Relaxed crystal structures

Mn3ZnGa4 (P4/mmm), relaxed in r2SCAN:
{"group": "P4/mmm", "cell": {"a": 5.536, "c": 3.74}, "sites": [["Zn", "1a", 0, 0, 0], ["Mn", "1c", 0.5, 0.5, 0], ["Mn", "2f", 0, 0.5, 0], ["Ga", "4k", 0.2543, 0.2543, 0.5]]}

Mn5Ga2Ge (P4/mmm), relaxed in r2SCAN:
{"group": "P4/mmm", "cell": {"a": 5.594, "c": 3.691}, "sites": [["Mn", "1a", 0, 0, 0], ["Ge", "1c", 0.5, 0.5, 0], ["Ga", "2f", 0, 0.5, 0], ["Mn", "4k", 0.2518, 0.2518, 0.5]]}

Mn4Si3P (R3), relaxed in r2SCAN:
{"group": "R3", "cell": {"a": 6.474, "c": 7.671}, "sites": [["Mn", "3a", 0, 0, 0.137], ["Mn", "9b", 0.357, 0.4318, 0.3053], ["P", "3a", 0, 0, 0.8517], ["Si", "9b", 0.9591, 0.2206, 0.3943]]}

Mn7Ni2Ga7 (Pmm2), relaxed in r2SCAN:
{"group": "Pmm2", "cell": {"a": 3.673, "b": 7.725, "c": 7.708}, "sites": [["Ni", "1a", 0, 0, 0], ["Ga", "1a", 0, 0, 0.4971], ["Ga", "1b", 0, 0.5, 0.0052], ["Ga", "1b", 0, 0.5, 0.4758], ["Ga", "2g", 0, 0.2439, 0.2411], ["Ga", "2g", 0, 0.2396, 0.758], ["Ni", "1d", 0.5, 0.5, 0.2385], ["Mn", "1d", 0.5, 0.5, 0.7454], ["Mn", "1c", 0.5, 0, 0.242], ["Mn", "1c", 0.5, 0, 0.7546], ["Mn", "2h", 0.5, 0.2453, -0.0003], ["Mn", "2h", 0.5, 0.2548, 0.4964]]}

Mn4FeGa3 (P4/mmm), relaxed in r2SCAN:
{"group": "P4/mmm", "cell": {"a": 5.582, "c": 3.468}, "sites": [["Fe", "1a", 0, 0, 0], ["Ga", "1c", 0.5, 0.5, 0], ["Ga", "2f", 0, 0.5, 0], ["Mn", "4k", 0.2466, 0.2466, 0.5]]}

Mn7Ni2Al7 (Pmm2), relaxed in r2SCAN:
{"group": "Pmm2", "cell": {"a": 3.47, "b": 7.814, "c": 7.879}, "sites": [["Ni", "1a", 0, 0, 0], ["Al", "1a", 0, 0, 0.5075], ["Al", "1b", 0, 0.5, 0.0196], ["Al", "1b", 0, 0.5, 0.5086], ["Al", "2g", 0, 0.2571, 0.2627], ["Al", "2g", 0, 0.2483, 0.7664], ["Ni", "1d", 0.5, 0.5, 0.2653], ["Mn", "1d", 0.5, 0.5, 0.7631], ["Mn", "1c", 0.5, 0, 0.2475], ["Mn", "1c", 0.5, 0, 0.7624], ["Mn", "2h", 0.5, 0.2461, 0.015], ["Mn", "2h", 0.5, 0.2521, 0.5147]]}

Mn3CuAl3Si (Amm2), relaxed in r2SCAN:
{"group": "Amm2", "cell": {"a": 3.534, "b": 7.645, "c": 7.798}, "sites": [["Cu", "2a", 0, 0, 0], ["Mn", "2a", 0, 0, 0.5064], ["Mn", "4d", 0, 0.2381, 0.2573], ["Si", "2b", 0.5, 0, 0.2651], ["Al", "2b", 0.5, 0, 0.7548], ["Al", "4e", 0.5, 0.2468, 0.0099]]}

Mn7Ni2Al7 (Pmmm), relaxed in r2SCAN:
{"group": "Pmmm", "cell": {"a": 3.454, "b": 7.798, "c": 7.695}, "sites": [["Mn", "1a", 0, 0, 0], ["Al", "1c", 0, 0, 0.5], ["Al", "1e", 0, 0.5, 0], ["Al", "1g", 0, 0.5, 0.5], ["Al", "4u", 0, 0.2561, 0.2483], ["Ni", "2t", 0.5, 0.5, 0.2506], ["Mn", "2s", 0.5, 0, 0.2495], ["Mn", "2o", 0.5, 0.252, 0], ["Mn", "2p", 0.5, 0.2501, 0.5]]}

Mn7Ni2Al7 (P4/mmm), relaxed in r2SCAN:
{"group": "P4/mmm", "cell": {"a": 2.799, "c": 27.153}, "sites": [["Mn", "1a", 0, 0, 0], ["Mn", "2h", 0.5, 0.5, 0.0659], ["Al", "2g", 0, 0, 0.1302], ["Mn", "2h", 0.5, 0.5, 0.1955], ["Al", "2g", 0, 0, 0.2605], ["Mn", "2h", 0.5, 0.5, 0.326], ["Al", "2g", 0, 0, 0.391], ["Ni", "2h", 0.5, 0.5, 0.446], ["Al", "1b", 0, 0, 0.5]]}
